Relaxed surfaces of Ba3Nb2O8 (R-3m)

Miller indices refer to the conventional cell with roughly a = 6.0 Å, c = 21.3 Å. A slab's termination, or an adsorbate's site, needn't be the most stable one. Unless it was free, the lattice is the bulk crystal's, which may come from another functional.

A (10-11) slab (9 Ba, 6 Nb and 24 O atoms), relaxed in r2SCAN with the first 25 atoms held:
39
Lattice="6.0619 0 0 -3.031 7.3326 0 0 0 33.8185" pbc="T T F"
Ba 3.031 3.199 12.827
O 0 2.518 12.998
O -1.512 5.443 13.178
O 1.512 5.443 13.178
O 3.031 0.702 13.441
Nb 0 6.251 13.879
Nb 0 2.334 14.841
O 0 0.551 15.28
O 1.512 3.143 15.542
O 4.549 3.143 15.542
O 0 6.068 15.722
Ba 3.031 5.387 15.893
Ba 3.031 1.253 16.909
Ba 0 4.451 17.925
O 3.031 3.77 18.096
O -1.518 6.696 18.276
O 1.518 6.696 18.276
O 0 1.955 18.539
Nb 0 0.171 18.977
Nb 3.031 3.587 19.94
O 3.031 1.804 20.378
O -1.518 4.396 20.64
O 1.518 4.396 20.64
O 3.031 7.321 20.82
Ba 0 6.64 20.991
O 3.031 1.412 8.128
Nb 3.031 1.185 9.854
O 0 6.706 10.4
Ba 0 4.096 10.63
O 1.59 2.112 10.69
O 4.472 2.112 10.69
Ba 0 0.225 11.876
Ba 0 2.281 21.942
O 1.59 0.394 23.128
O 4.472 0.394 23.128
Ba 3.031 5.743 23.188
O 3.031 3.132 23.419
Nb 3.031 1.321 23.965
O 3.031 1.094 25.691

A (0001) slab (6 Ba, 4 Nb and 16 O atoms), relaxed in r2SCAN with the first 10 atoms held:
26
Lattice="6.0619 0 0 -3.031 5.2498 0 0 0 28.648" pbc="T T F"
Nb 0 0 12.307
O 0 1.746 12.925
O -1.518 4.377 12.925
O 1.518 4.377 12.925
Ba 3.031 1.75 13.627
Ba 0 3.5 15.021
O 1.512 0.873 15.723
O 4.549 0.873 15.723
O 3.031 3.503 15.723
Nb 0 0 16.341
Ba 0 0 8.074
O 3.031 0.023 8.581
O 1.535 2.614 8.581
O 4.527 2.614 8.581
Nb 3.031 1.75 9.226
O 0 0 10.45
Ba 0 3.5 10.667
O 3.031 1.75 11.078
O 0 3.5 17.57
Ba 3.031 1.75 17.981
O 0 0 18.198
Nb 0 3.5 19.422
O -1.496 2.636 20.067
O 1.496 2.636 20.067
O 0 5.227 20.067
Ba 0 0 20.574

A (01-12) slab (36 Ba, 24 Nb and 96 O atoms), relaxed in r2SCAN with the first 60 atoms held:
156
Lattice="7.9343 0 0 0 24.2476 0 0 0 29.5916" pbc="T T F"
O 2.136 0 12.269
O 2.136 6.062 12.269
O 2.136 12.124 12.269
O 2.136 18.186 12.269
O 6.785 3.031 12.611
O 6.785 9.093 12.611
O 6.785 15.155 12.611
O 6.785 21.217 12.611
Ba 7.417 0 12.918
Ba 7.417 6.062 12.918
Ba 7.417 12.124 12.918
Ba 7.417 18.186 12.918
O 3.812 3.031 13.096
O 3.812 9.093 13.096
O 3.812 15.155 13.096
O 3.812 21.217 13.096
Nb 5.46 3.031 13.906
Nb 5.46 9.093 13.906
Nb 5.46 15.155 13.906
Nb 5.46 21.217 13.906
O 0.976 1.518 14.629
O 0.976 4.543 14.629
O 0.976 7.58 14.629
O 0.976 10.605 14.629
O 0.976 13.642 14.629
O 0.976 16.667 14.629
O 0.976 19.704 14.629
O 0.976 22.729 14.629
Ba 3.303 0 14.796
Ba 3.303 6.062 14.796
Ba 3.303 12.124 14.796
Ba 3.303 18.186 14.796
O 5.63 1.518 14.962
O 5.63 4.543 14.962
O 5.63 7.58 14.962
O 5.63 10.605 14.962
O 5.63 13.642 14.962
O 5.63 16.667 14.962
O 5.63 19.704 14.962
O 5.63 22.729 14.962
Nb 1.146 3.031 15.685
Nb 1.146 9.093 15.685
Nb 1.146 15.155 15.685
Nb 1.146 21.217 15.685
O 2.794 3.031 16.495
O 2.794 9.093 16.495
O 2.794 15.155 16.495
O 2.794 21.217 16.495
Ba 7.123 0 16.674
Ba 7.123 6.062 16.674
Ba 7.123 12.124 16.674
Ba 7.123 18.186 16.674
O 7.755 3.031 16.98
O 7.755 9.093 16.98
O 7.755 15.155 16.98
O 7.755 21.217 16.98
O 4.469 0 17.323
O 4.469 6.062 17.323
O 4.469 12.124 17.323
O 4.469 18.186 17.323
O 0.689 5.435 7.712
O 0.685 11.502 7.712
O 0.695 17.56 7.715
O 0.69 23.625 7.714
Ba 1.678 3.15 8.338
Ba 1.673 9.216 8.34
Ba 1.681 15.273 8.338
Ba 1.677 21.338 8.338
O 5.786 5.481 8.719
O 5.784 11.555 8.729
O 5.791 17.604 8.717
O 5.787 23.674 8.724
Nb 7.503 5.964 9.063
Nb 7.505 12.029 9.068
Nb 7.507 18.088 9.064
Nb 7.506 24.152 9.067
O 7.733 1.746 9.534
O 7.726 7.808 9.525
O 7.736 13.869 9.538
O 7.729 19.932 9.527
O 3.174 1.641 10.007
O 3.101 4.487 10.025
O 3.171 7.702 10.006
O 3.102 10.55 10.025
O 3.176 13.764 10.008
O 3.102 16.611 10.024
O 3.171 19.826 10.006
O 3.102 22.673 10.025
Ba 5.534 3.257 10.234
Ba 5.534 9.319 10.235
Ba 5.535 15.381 10.234
Ba 5.535 21.443 10.235
O 7.926 4.798 10.465
O 7.929 10.854 10.462
O 7.927 16.922 10.466
O 7.928 22.981 10.465
Nb 3.405 0.03 10.919
Nb 3.405 6.092 10.918
Nb 3.407 12.153 10.919
Nb 3.404 18.215 10.918
O 5.039 5.999 11.769
O 5.039 12.056 11.774
O 5.039 18.122 11.768
O 5.039 24.182 11.771
Ba 1.537 3.088 11.95
Ba 1.538 9.15 11.953
Ba 1.537 15.21 11.95
Ba 1.538 21.274 11.951
Ba 5.068 2.974 17.641
Ba 5.068 9.036 17.641
Ba 5.068 15.098 17.64
Ba 5.068 21.16 17.641
O 1.567 0.065 17.821
O 1.567 6.127 17.821
O 1.567 12.189 17.821
O 1.567 18.251 17.82
Nb 3.201 6.032 18.673
Nb 3.2 12.094 18.673
Nb 3.2 18.156 18.673
Nb 3.201 24.218 18.673
O 6.613 1.266 19.128
O 6.613 7.327 19.127
O 6.612 13.39 19.128
O 6.613 19.453 19.129
Ba 1.072 2.805 19.357
Ba 1.071 8.866 19.357
Ba 1.071 14.928 19.357
Ba 1.072 20.991 19.357
O 3.504 1.574 19.567
O 3.433 4.421 19.585
O 3.504 7.636 19.567
O 3.433 10.483 19.585
O 3.504 13.698 19.567
O 3.432 16.545 19.584
O 3.504 19.76 19.567
O 3.433 22.607 19.585
O 6.81 4.316 20.062
O 6.808 10.378 20.06
O 6.809 16.44 20.06
O 6.81 22.502 20.062
Nb 7.036 0.097 20.527
Nb 7.036 6.159 20.527
Nb 7.035 12.22 20.526
Nb 7.037 18.282 20.526
O 0.82 0.576 20.868
O 0.819 6.639 20.87
O 0.819 12.699 20.869
O 0.821 18.76 20.867
Ba 4.929 2.91 21.253
Ba 4.929 8.972 21.254
Ba 4.929 15.034 21.253
Ba 4.93 21.095 21.253
O 5.919 0.625 21.88
O 5.917 6.686 21.879
O 5.917 12.748 21.879
O 5.919 18.81 21.88
